Relaxed crystal structures

Cu2ZrBr6 (R-3), relaxed in vdW-DF-cx:
{"group": "R-3", "cell": {"a": 6.642, "c": 18.783}, "sites": [["Cu", "6c", 0, 0, 0.2591], ["Zr", "3a", 0, 0, 0], ["Br", "18f", 0.0197, 0.3302, 0.0831]]}

In2ZrBr6 (P4/mnc), relaxed in vdW-DF-cx:
{"group": "P4/mnc", "cell": {"a": 7.154, "c": 10.893}, "sites": [["In", "4d", 0, 0.5, 0.25], ["Zr", "2a", 0, 0, 0], ["Br", "4e", 0, 0, 0.2423], ["Br", "8h", 0.3096, 0.194, 0]]}

Cs2PdBr6 (Fm-3m), relaxed in vdW-DF-cx:
{"group": "Fm-3m", "cell": {"a": 10.539}, "sites": [["Cs", "8c", 0.25, 0.25, 0.25], ["Pd", "4a", 0, 0, 0], ["Br", "24e", 0.2366, 0, 0]]}

Zr2Br6Cl (C2/m), relaxed in vdW-DF-cx:
{"group": "C2/m", "cell": {"a": 6.541, "b": 26.511, "c": 6.711, "beta": 108.22}, "sites": [["Zr", "4g", 0, 0.0577, 0], ["Zr", "4g", 0, 0.3497, 0], ["Cl", "4i", 0.2404, 0, 0.2643], ["Br", "8j", 0.252, 0.1346, 0.2384], ["Br", "8j", 0.7439, 0.0696, 0.2338], ["Br", "8j", 0.7366, 0.2102, 0.2524]]}

Hf2Br6Cl (C2/m), relaxed in vdW-DF-cx:
{"group": "C2/m", "cell": {"a": 6.494, "b": 26.398, "c": 6.689, "beta": 107.97}, "sites": [["Hf", "4g", 0, 0.0569, 0], ["Hf", "4g", 0, 0.3509, 0], ["Cl", "4i", 0.2404, 0, 0.2646], ["Br", "8j", 0.2512, 0.1334, 0.2369], ["Br", "8j", 0.7438, 0.069, 0.2327], ["Br", "8j", 0.7343, 0.2092, 0.2503]]}

Hf2Br6Cl (P-1), relaxed in vdW-DF-cx:
{"group": "P-1", "cell": {"a": 6.5, "b": 13.513, "c": 8.567, "alpha": 52.62, "beta": 82.96, "gamma": 103.89}, "sites": [["Hf", "2i", 0.0578, 0.1146, -0.0003], ["Hf", "2i", 0.6495, 0.2987, 0.0012], ["Cl", "2i", 0.0562, 0.887, 0.2639], ["Br", "2i", 0.2211, 0.1664, 0.2378], ["Br", "2i", 0.9534, 0.63, 0.2354], ["Br", "2i", 0.6524, 0.0396, 0.2312], ["Br", "2i", 0.5131, 0.7608, 0.2325], ["Br", "2i", 0.7709, 0.3128, 0.2514], ["Br", "2i", 0.3536, 0.4736, 0.2456]]}

Hf2IBr6 (P-1), relaxed in vdW-DF-cx:
{"group": "P-1", "cell": {"a": 6.535, "b": 13.874, "c": 8.85, "alpha": 52.76, "beta": 81.27, "gamma": 102.99}, "sites": [["Hf", "2i", 0.0557, 0.1142, -0.0012], ["Hf", "2i", 0.6414, 0.294, -0.0023], ["Br", "2i", 0.0453, 0.88, 0.2805], ["Br", "2i", 0.2099, 0.166, 0.2286], ["Br", "2i", 0.9545, 0.6362, 0.2309], ["Br", "2i", 0.6458, 0.0425, 0.223], ["Br", "2i", 0.5112, 0.765, 0.2266], ["I", "2i", 0.7615, 0.3128, 0.2589], ["Br", "2i", 0.3579, 0.4838, 0.2448]]}

Hf2Br7 (P-1), no spin, relaxed in vdW-DF-cx:
{"group": "P-1", "cell": {"a": 6.516, "b": 13.617, "c": 8.623, "alpha": 52.88, "beta": 82.43, "gamma": 103.71}, "sites": [["Hf", "2i", 0.0579, 0.116, -0.0001], ["Hf", "2i", 0.6487, 0.2992, 0.0009], ["Br", "2i", 0.0561, 0.8796, 0.2827], ["Br", "2i", 0.2192, 0.1702, 0.2343], ["Br", "2i", 0.9515, 0.63, 0.232], ["Br", "2i", 0.6518, 0.0428, 0.2301], ["Br", "2i", 0.5116, 0.7611, 0.2299], ["Br", "2i", 0.7648, 0.3149, 0.2489], ["Br", "2i", 0.3533, 0.4755, 0.2452]]}

Hf2Br6Cl (P-1), relaxed in vdW-DF-cx:
{"group": "P-1", "cell": {"a": 6.493, "b": 13.567, "c": 6.75, "alpha": 76.2, "beta": 80.5, "gamma": 103.8}, "sites": [["Hf", "2i", 0.0576, 0.1143, -0.0025], ["Hf", "2i", 0.6512, 0.2994, -0.0063], ["Cl", "2i", 0.0954, 0.9629, 0.2624], ["Br", "2i", 0.2539, 0.2344, 0.232], ["Br", "2i", 0.9839, 0.6984, 0.2434], ["Br", "2i", 0.6836, 0.1054, 0.2305], ["Br", "2i", 0.5441, 0.8279, 0.2357], ["Br", "2i", 0.8077, 0.3837, 0.2417], ["Br", "2i", 0.3834, 0.5431, 0.254]]}

Hf2Br6Cl (P-1), relaxed in vdW-DF-cx:
{"group": "P-1", "cell": {"a": 6.493, "b": 13.535, "c": 7.749, "alpha": 57.27, "beta": 106.57, "gamma": 103.89}, "sites": [["Hf", "2i", 0.0577, 0.1145, -0.001], ["Hf", "2i", 0.6502, 0.2993, -0.0006], ["Cl", "2i", 0.2103, 0.9256, 0.2608], ["Br", "2i", 0.3578, 0.1999, 0.2368], ["Br", "2i", 0.0888, 0.6637, 0.2372], ["Br", "2i", 0.7859, 0.0723, 0.2314], ["Br", "2i", 0.646, 0.7938, 0.2332], ["Br", "2i", 0.9172, 0.3489, 0.2474], ["Br", "2i", 0.4941, 0.5085, 0.244]]}

Cs2WBr6 (Fm-3m), relaxed in vdW-DF-cx:
{"group": "Fm-3m", "cell": {"a": 10.593}, "sites": [["Cs", "8c", 0.25, 0.25, 0.25], ["W", "4a", 0, 0, 0], ["Br", "24e", 0.2398, 0, 0]]}
